Relaxed point defects in AlTi3Ni12 (Im-3m)

Each is one defect in a periodic cell, named by the atoms that it adds and removes. Nearby atoms may have rearranged, and its site needn't be the most stable one. Unless it was free, the lattice is the bulk crystal's, which may come from another functional.

One Ti vacancy (Al4Ni48Ti11, net moment 4.7 μB), relaxed in r2SCAN:
63
Lattice="7.1161 7.1161 0 0 -7.1161 7.1161 7.1161 0 -7.1161" pbc="T T T"
Ni 5.344 0.002 -5.337
Ni 8.888 0.002 -5.337
Ni 7.116 1.804 -5.313
Ni 10.67 1.786 -5.33
Ni 12.451 3.558 -5.333
Ni 10.67 5.33 -5.33
Ti 3.558 0 -3.558
Ti 7.116 -0.002 -3.558
Ni 5.378 1.813 -3.558
Ni 8.854 1.813 -3.558
Ni 12.451 1.783 -3.558
Al 10.67 3.558 -3.558
Ni 12.451 5.333 -3.558
Ni 7.116 -1.778 -1.778
Ni 5.344 0.002 -1.779
Ni 8.888 0.002 -1.779
Ni 7.116 1.804 -1.804
Ni 10.67 1.786 -1.786
Ni 5.378 3.558 -1.813
Ni 8.854 3.558 -1.813
Ni 12.451 3.558 -1.783
Ni 7.116 5.313 -1.804
Ni 10.67 5.33 -1.786
Ni 5.344 -5.337 0.002
Ni 8.888 -5.337 0.002
Ti 3.558 -3.558 0
Ti 7.116 -3.558 -0.002
Ni 5.344 -1.779 0.002
Ni 8.888 -1.779 0.002
Al 0 0 0
Ti 3.558 0 0
Al 7.116 0 0
Ti 10.674 0 0
Ni 5.344 1.779 -0.002
Ni 8.888 1.779 -0.002
Ti 3.558 3.558 0
Ti 7.116 3.558 0.002
Ni 5.344 5.337 -0.002
Ni 8.888 5.337 -0.002
Ni 3.562 -5.33 1.786
Ni 1.781 -3.558 1.783
Ni 5.378 -3.558 1.813
Ni 8.854 -3.558 1.813
Ni 0 -1.778 1.778
Ni 3.562 -1.786 1.786
Ni 7.116 -1.804 1.804
Ni 5.344 -0.002 1.779
Ni 8.888 -0.002 1.779
Ni 7.116 1.778 1.778
Ni 1.781 -5.333 3.558
Ti 0 -3.558 3.558
Al 3.562 -3.558 3.558
Ni 1.781 -1.783 3.558
Ni 5.378 -1.813 3.558
Ni 8.854 -1.813 3.558
Ti 3.558 0 3.558
Ti 7.116 0.002 3.558
Ni 0 -5.338 5.338
Ni 3.562 -5.33 5.33
Ni 1.781 -3.558 5.333
Ni 3.562 -1.786 5.33
Ni 5.344 -0.002 5.337
Ni 8.888 -0.002 5.337

One Ni vacancy (Al4Ni47Ti12), relaxed in r2SCAN:
63
Lattice="7.1161 7.1161 0 0 -7.1161 7.1161 7.1161 0 -7.1161" pbc="T T T"
Al 7.116 0.038 -7.078
Ni 7.116 -1.754 -5.347
Ni 10.669 1.783 -5.333
Ni 8.911 3.55 -5.322
Ni 10.674 5.336 -5.335
Ti 7.116 -3.555 -3.555
Ni 5.348 -1.767 -3.562
Ni 8.884 -1.767 -3.562
Ti 7.116 0.065 -3.63
Ni 8.911 1.794 -3.566
Ti 7.116 3.516 -3.6
Ni 8.894 5.326 -3.557
Ti 10.669 7.112 -3.555
Al 10.7 3.567 -3.549
Ni 7.116 -5.347 -1.754
Ni 5.348 -3.562 -1.767
Ni 8.884 -3.562 -1.767
Ni 3.563 -1.781 -1.781
Ni 7.116 -1.778 -1.778
Ni 1.773 -0.001 -1.767
Ni 5.354 0.002 -1.791
Ni 8.878 0.002 -1.791
Ni 12.459 -0.001 -1.767
Ni 7.116 1.777 -1.801
Ni 10.674 1.781 -1.78
Ni 8.894 3.559 -1.79
Ni 7.116 5.332 -1.784
Ni 1.773 -1.767 -0.001
Ni 5.354 -1.791 0.002
Ni 8.878 -1.791 0.002
Ni 12.459 -1.767 -0.001
Ti 3.576 -0.006 -0.006
Al 7.116 0.001 0.001
Ti 10.657 -0.006 -0.006
Ni 1.786 1.773 0.011
Ni 5.344 1.777 -0.002
Ni 8.889 1.777 -0.002
Ni 12.446 1.773 0.011
Ti 7.116 3.559 -0.005
Ti 10.669 3.561 -0.004
Ti 7.116 -3.63 0.065
Ni 3.563 -5.333 1.783
Ni 1.777 -3.555 1.779
Ni 5.321 -3.566 1.794
Ni 3.558 -1.78 1.781
Ni 7.116 -1.801 1.777
Ni 1.786 0.011 1.773
Ni 5.344 -0.002 1.777
Ni 8.889 -0.002 1.777
Ni 12.446 0.011 1.773
Ni 7.116 1.778 1.778
Ni 5.339 3.561 1.779
Ni 1.777 -5.337 3.561
Ni 5.321 -5.322 3.55
Al 3.532 -3.549 3.567
Ni 5.338 -1.79 3.559
Ti 3.563 -0.004 3.561
Ti 7.116 -0.005 3.559
Ni 5.339 1.779 3.561
Ni 3.558 -5.335 5.336
Ni 5.338 -3.557 5.326
Ni 3.553 -1.781 5.335
Ti 3.563 -3.555 7.112

One Al vacancy (Al3Ni48Ti12, net moment 3.6 μB), relaxed in r2SCAN:
63
Lattice="7.1161 7.1161 0 0 -7.1161 7.1161 7.1161 0 -7.1161" pbc="T T T"
Ni 5.365 0 -5.365
Ni 7.116 1.751 -5.365
Ni 10.674 1.781 -5.335
Ni 8.897 3.558 -5.335
Ni 12.451 3.558 -5.335
Ni 10.674 5.335 -5.335
Ti 3.558 0 -3.558
Ti 7.116 0 -3.57
Ni 8.897 1.781 -3.558
Ni 12.451 1.781 -3.558
Ti 7.116 3.558 -3.558
Al 10.674 3.558 -3.558
Ni 8.897 5.335 -3.558
Ni 12.451 5.335 -3.558
Ni 7.116 -1.775 -1.775
Ni 1.751 0 -1.751
Ni 5.341 0 -1.775
Ni 8.891 0 -1.775
Ni 7.116 1.775 -1.775
Ni 10.674 1.781 -1.781
Ni 8.897 3.558 -1.781
Ni 12.451 3.558 -1.781
Ni 10.674 5.335 -1.781
Ni 7.116 5.365 -1.751
Ni 5.365 -5.365 0
Ti 3.558 -3.558 0
Ti 7.116 -3.57 0
Ni 1.751 -1.751 0
Ni 5.341 -1.775 0
Ni 8.891 -1.775 0
Ti 3.546 0 0
Al 7.116 0 0
Ti 10.686 0 0
Ni 1.751 1.751 0
Ni 5.341 1.775 0
Ni 8.891 1.775 0
Ti 3.558 3.558 0
Ti 7.116 3.57 0
Ni 5.365 5.365 0
Ni 3.558 -5.335 1.781
Ni 1.781 -3.558 1.781
Ni 5.335 -3.558 1.781
Ni 0 -1.751 1.751
Ni 3.558 -1.781 1.781
Ni 7.116 -1.775 1.775
Ni 1.751 0 1.751
Ni 5.341 0 1.775
Ni 8.891 0 1.775
Ni 7.116 1.775 1.775
Ni 1.781 -5.335 3.558
Ni 5.335 -5.335 3.558
Ti 0 -3.558 3.558
Al 3.558 -3.558 3.558
Ni 1.781 -1.781 3.558
Ni 5.335 -1.781 3.558
Ti 3.558 0 3.558
Ti 7.116 0 3.57
Ni 3.558 -5.335 5.335
Ni 1.781 -3.558 5.335
Ni 5.335 -3.558 5.335
Ni 3.558 -1.781 5.335
Ni 0 -5.365 5.365
Ni 5.365 0 5.365
